Relaxed surfaces of Zr2ClBr6 (C2/m)

Miller indices refer to the conventional cell with roughly a = 6.6 Å, b = 26.0 Å, c = 6.6 Å, beta = 109.5°. A slab's termination, or an adsorbate's site, needn't be the most stable one. Unless it was free, the lattice is the bulk crystal's, which may come from another functional.

A (021) slab (24 Br, 4 Cl and 8 Zr atoms), relaxed in r2SCAN+rVV10:
36
Lattice="6.5407 0 0 -1.1724 14.7085 0 0 0 28.4754" pbc="T T F"
Br 1.314 2.029 7.514
Br 4.455 3.843 8.457
Br 1.237 5.37 9.23
Zr 2.342 2.78 9.642
Cl 4.582 7.138 9.863
Br 3.372 0.652 10.391
Zr 5.614 5.034 10.724
Br 1.239 8.731 10.84
Br 0.225 2.518 11.204
Br 4.464 10.301 11.557
Br 3.449 4.075 11.922
Zr 5.615 7.785 12.042
Br 1.323 12.153 12.35
Cl 0.101 5.677 12.907
Zr 2.343 10.029 13.116
Br 4.605 14.028 13.216
Br 3.446 7.439 13.53
Br 2.372 1.091 14.174
Br 0.219 8.986 14.301
Br 5.686 2.639 14.945
Br 3.355 10.758 15.259
Zr 0.249 0.049 15.36
Cl 2.491 4.401 15.568
Br 0.097 12.633 16.125
Zr 3.517 2.293 16.433
Br 5.684 6.003 16.553
Br 3.496 14.485 16.918
Br 2.367 7.56 17.272
Br 1.353 1.347 17.635
Zr 3.519 5.044 17.751
Br 5.761 9.426 18.084
Cl 4.55 2.94 18.613
Zr 0.25 7.298 18.834
Br 1.355 4.707 19.245
Br 4.677 6.235 20.019
Br 1.278 8.049 20.962

A (001) slab (24 Br, 4 Cl and 8 Zr atoms), relaxed in r2SCAN+rVV10:
36
Lattice="6.5407 0 0 3.2704 13.2553 0 0 0 24.7448" pbc="T T F"
Cl 3.412 0 7.52
Br 6.698 5.597 7.588
Br 3.427 7.658 7.588
Br 6.61 1.856 7.712
Br 3.294 3.579 7.678
Br 6.564 9.676 7.678
Br 3.339 11.399 7.712
Zr 4.445 1.524 9.206
Zr 1.173 4.011 9.2
Zr 4.443 9.244 9.2
Zr 7.715 11.731 9.206
Br 2.278 1.86 10.698
Br 5.592 3.587 10.721
Br 8.862 9.669 10.721
Br 5.548 11.396 10.698
Br 2.193 5.594 10.813
Br 5.463 7.661 10.813
Cl 5.474 0 10.897
Cl 1.313 0 13.848
Br 4.595 5.594 13.932
Br 7.865 7.661 13.932
Br 4.51 1.86 14.047
Br 1.196 3.587 14.024
Br 4.466 9.669 14.024
Br 7.78 11.396 14.047
Zr 2.343 1.524 15.539
Zr 5.615 4.011 15.545
Zr 2.345 9.244 15.545
Zr 5.613 11.731 15.539
Br 6.719 1.856 17.032
Br 3.448 11.399 17.032
Br 3.494 3.579 17.066
Br 6.764 9.676 17.066
Cl 3.375 0 17.224
Br 6.631 5.597 17.156
Br 3.36 7.658 17.156

A (010) slab (12 Br, 2 Cl and 4 Zr atoms), relaxed in r2SCAN+rVV10:
18
Lattice="6.5407 0 0 2.098 6.3746 0 0 0 26.1468" pbc="T T F"
Br 2.248 1.604 7.463
Br 6.39 4.771 7.463
Zr 3.27 0 9.053
Br 5.387 1.523 9.494
Br 3.252 4.851 9.494
Br 2.164 1.496 11.213
Br 6.475 4.879 11.213
Zr 0 0 11.55
Cl 5.506 1.687 13.073
Cl 3.133 4.687 13.073
Zr 0 0 14.597
Br 2.164 1.496 14.934
Br 6.475 4.879 14.934
Br 5.387 1.523 16.652
Br 3.252 4.851 16.652
Zr 3.27 0 17.094
Br 2.248 1.604 18.684
Br 6.39 4.771 18.684

A (111) slab (36 Br, 6 Cl and 12 Zr atoms), relaxed in r2SCAN+rVV10 with the first 25 atoms held:
54
Lattice="10.736 0 0 -2.6315 13.3968 0 0 0 29.2328" pbc="T T F"
Br 5.031 2.119 11.915
Br -0.346 6.2 12.432
Br 5.189 6.187 12.517
Br -0.206 9.896 12.929
Br 5.048 9.871 13.1
Zr 2.421 10.193 13.06
Br 2.426 0.149 13.464
Zr 2.421 13.223 13.504
Br 7.68 0.124 13.635
Br 2.285 3.832 14.048
Br 7.82 3.82 14.132
Zr 5.053 7.484 14.626
Br 2.443 7.901 14.649
Br 7.663 7.89 14.723
Cl 2.24 11.424 15.222
Cl 7.866 11.429 15.185
Br 5.074 1.566 15.684
Br 10.294 1.556 15.757
Zr 7.684 1.973 15.781
Br 4.917 5.637 16.275
Br -0.285 5.624 16.359
Br 5.057 9.333 16.772
Br -0.425 9.308 16.943
Zr 7.684 9.63 16.903
Br 5.057 12.983 17.306
Cl 8.087 12.543 7.671
Br -0.187 6.643 8.696
Br 5.395 10.217 8.772
Br -0.375 10.319 9.14
Br 8.04 1.085 9.384
Zr 7.737 10.79 9.42
Br 2.278 0.821 9.724
Zr 10.378 0.339 9.843
Br 2.576 4.454 10.325
Zr -0.238 8.022 10.761
Br 2.364 8.463 10.833
Br 7.879 8.432 10.898
Cl 2.601 11.994 11.334
Cl 7.634 11.982 11.581
Br -0.203 2.189 11.915
Zr 2.426 2.566 11.925
Zr 7.682 12.647 17.354
Br -0.414 12.997 17.451
Br 7.543 3.267 17.891
Br 2.493 3.499 17.942
Zr -0.366 6.903 18.434
Br 7.785 7.444 18.652
Br 1.927 7.7 19.035
Cl 7.517 10.861 19.076
Zr 2.331 1.574 19.454
Br 10.478 0.934 19.577
Br 4.634 0.657 19.77
Br -0.605 5.178 20.204
Br 2.093 2.601 21.701

A (001) slab (36 Br, 6 Cl and 12 Zr atoms), relaxed in r2SCAN+rVV10 with the first 18 atoms held:
54
Lattice="6.5407 0 0 3.2704 13.2553 0 0 0 31.1194" pbc="T T F"
Cl 1.327 0 13.875
Br 1.197 3.569 14.04
Br 4.597 5.573 13.951
Br 7.867 7.682 13.951
Br 4.467 9.686 14.04
Br 4.51 1.844 14.07
Br 7.78 11.411 14.07
Zr 2.345 1.531 15.56
Zr 5.615 3.985 15.56
Zr 2.345 9.271 15.56
Zr 5.615 11.724 15.56
Br 6.72 1.844 17.05
Br 3.45 11.411 17.05
Br 3.493 3.569 17.08
Br 6.763 9.686 17.08
Cl 3.363 0 17.245
Br 6.633 5.573 17.168
Br 3.363 7.682 17.168
Cl 3.412 0 7.52
Br 6.698 5.597 7.588
Br 3.427 7.658 7.588
Br 6.61 1.856 7.712
Br 3.294 3.579 7.678
Br 6.564 9.676 7.678
Br 3.339 11.399 7.712
Zr 4.445 1.524 9.206
Zr 1.173 4.011 9.2
Zr 4.443 9.244 9.2
Zr 7.715 11.731 9.206
Br 2.278 1.86 10.698
Br 5.592 3.587 10.721
Br 8.862 9.669 10.721
Br 5.548 11.396 10.698
Br 2.193 5.594 10.813
Br 5.463 7.661 10.813
Cl 5.474 0 10.897
Cl 5.756 0 20.223
Br 2.497 5.594 20.306
Br 5.767 7.661 20.306
Br 2.412 1.86 20.422
Br 5.639 3.587 20.398
Br 8.909 9.669 20.398
Br 5.682 11.396 20.422
Zr 6.785 1.524 21.913
Zr 3.517 4.011 21.919
Zr 6.787 9.244 21.919
Zr 3.515 11.731 21.913
Br 4.621 1.856 23.407
Br 1.396 3.579 23.441
Br 4.666 9.676 23.441
Br 7.891 11.399 23.407
Br 4.533 5.597 23.531
Br 7.803 7.658 23.531
Cl 1.277 0 23.599
